Relaxed structures from a DFT study of a vacancy of B next to a vacancy of N in BN (P63/mmc); at the measured lattice

They can include metastable forms, forms that only their symmetry keeps from distorting, and reference structures, such as a clean host or a free molecule. Many lattices were held, and may come from another functional. Learned potentials proposed many of the starting structures, and made any amorphous part.

A supercell with the defect (83 B and 83 N atoms), relaxed in r2SCAN:
166
Lattice="-8.764 6.5056 -6.661 -8.764 6.5056 6.661 8.764 6.5056 -6.661" pbc="T T T"
N -0.086 11.956 -11.657
N -0.985 13.539 -11.657
B -6.26 9.397 -8.325
B -3.755 9.398 -8.325
B -1.252 9.398 -8.327
B 1.252 9.398 -8.328
B 3.757 9.397 -8.324
N -5.008 10.121 -8.326
N -2.504 10.12 -8.322
N 0 10.121 -8.328
N 2.505 10.12 -8.326
B -5.007 11.566 -8.322
B -2.502 11.566 -8.32
B 0 11.567 -8.327
N -6.26 12.289 -8.322
N -3.756 12.288 -8.321
N -1.252 12.288 -8.318
B -6.26 13.734 -8.323
B -3.755 13.734 -8.326
B -1.251 13.732 -8.329
N -5.007 14.457 -8.327
N -2.503 14.457 -8.33
B -5.007 15.903 -8.328
N -6.26 16.626 -8.327
N 1.244 5.033 -4.996
N 3.731 4.977 -4.996
N -3.767 5.12 -4.996
N -1.258 5.078 -4.996
N -6.281 5.171 -4.996
B 5.079 5.49 -4.996
B 2.509 5.734 -4.996
B -2.501 5.823 -4.996
B 0.005 5.779 -4.996
B -5.007 5.868 -4.996
B -7.5 5.951 -4.996
N 5.146 6.983 -4.997
N 0.036 7.225 -4.996
N 2.565 7.17 -4.996
N -4.954 7.313 -4.996
N -2.473 7.27 -4.996
N -7.386 7.359 -4.996
B 6.419 7.681 -4.996
B 3.871 7.808 -4.996
B 1.307 7.919 -4.996
B -8.653 7.97 -4.996
B -3.71 8.021 -4.996
B -1.213 7.969 -4.996
B -6.171 8.073 -4.996
N 3.846 9.278 -4.996
N -8.716 9.425 -4.996
N -1.223 9.416 -4.996
N 1.302 9.362 -4.996
N -6.219 9.51 -4.996
N -3.731 9.471 -4.996
B 2.576 10.042 -4.996
B -9.982 10.09 -4.996
B 0.04 10.108 -4.996
B -7.491 10.202 -4.996
B -4.981 10.226 -4.996
B -2.476 10.167 -4.996
N -10.009 11.573 -4.996
N -2.505 11.614 -4.996
N 0.014 11.553 -4.996
N -7.531 11.663 -4.996
N -5.023 11.673 -4.996
B -1.244 12.305 -4.996
B -8.796 12.379 -4.996
B -6.293 12.409 -4.996
B -3.763 12.365 -4.996
N -3.794 13.81 -4.996
N -1.272 13.751 -4.996
N -8.837 13.869 -4.996
N -6.334 13.871 -4.996
B -2.528 14.5 -4.996
B -10.098 14.608 -4.996
B -7.607 14.633 -4.996
B -5.059 14.553 -4.996
N -5.073 15.997 -4.996
N -10.174 16.138 -4.996
N -7.652 16.123 -4.996
B -6.335 16.748 -4.996
B -8.958 16.933 -4.996
B -2.503 2.891 -1.659
B 0 2.89 -1.662
N -3.755 3.614 -1.66
N -1.251 3.615 -1.659
N 1.252 3.615 -1.662
B -6.26 5.06 -1.664
B -3.755 5.06 -1.66
B -1.252 5.06 -1.659
B 1.252 5.06 -1.661
N -7.511 5.783 -1.664
N -5.007 5.783 -1.662
N -2.503 5.784 -1.659
N 0 5.784 -1.66
B -7.511 7.228 -1.665
B -5.007 7.229 -1.663
B -2.504 7.229 -1.662
B 0 7.229 -1.661
N -8.763 7.951 -1.667
N -6.259 7.952 -1.664
N -3.755 7.952 -1.664
N -1.252 7.952 -1.662
N 1.252 7.952 -1.662
B -11.267 9.396 -1.671
B -8.763 9.396 -1.669
B -6.26 9.397 -1.666
B -3.756 9.398 -1.667
B -1.252 9.398 -1.665
B 1.252 9.398 -1.663
N -12.519 10.12 -1.67
N -10.015 10.12 -1.671
N -7.512 10.121 -1.668
N -5.008 10.121 -1.666
N -2.504 10.12 -1.67
N 0 10.121 -1.663
B -15.024 11.566 -1.667
B -12.519 11.566 -1.67
B -10.016 11.566 -1.671
B -7.512 11.566 -1.669
B -5.007 11.566 -1.669
B -2.502 11.566 -1.671
B -0.001 11.567 -1.664
N -13.771 12.289 -1.668
N -11.267 12.289 -1.671
N -8.764 12.289 -1.671
N -6.26 12.289 -1.669
N -3.756 12.288 -1.671
N -1.252 12.288 -1.674
B -13.771 13.735 -1.668
B -11.268 13.735 -1.669
B -8.764 13.735 -1.669
B -6.259 13.734 -1.668
B -3.755 13.734 -1.666
B -1.251 13.732 -1.662
N -15.023 14.458 -1.667
N -12.519 14.458 -1.667
N -10.016 14.458 -1.669
N -7.512 14.458 -1.668
N -5.007 14.457 -1.665
N -2.503 14.457 -1.661
N -2.399 2.726 1.665
B -3.664 3.492 1.665
N -6.223 4.992 1.665
N -3.707 4.982 1.665
B -7.489 5.737 1.665
B -4.974 5.713 1.665
B -2.494 5.782 1.665
N -7.525 7.184 1.665
N -5.015 7.171 1.665
N -2.522 7.261 1.665
B -8.777 7.939 1.665
B -6.279 7.891 1.665
B -3.789 7.936 1.665
N -6.318 9.335 1.665
N -11.305 9.439 1.665
N -8.798 9.387 1.665
N -3.833 9.379 1.665
B -5.094 10.05 1.665
B -10.042 10.137 1.665
B -7.548 10.092 1.665
B -12.56 10.181 1.665
B -2.727 10.305 1.665
N -7.511 5.783 4.995
B -7.512 7.228 4.996
N -8.763 7.952 4.997
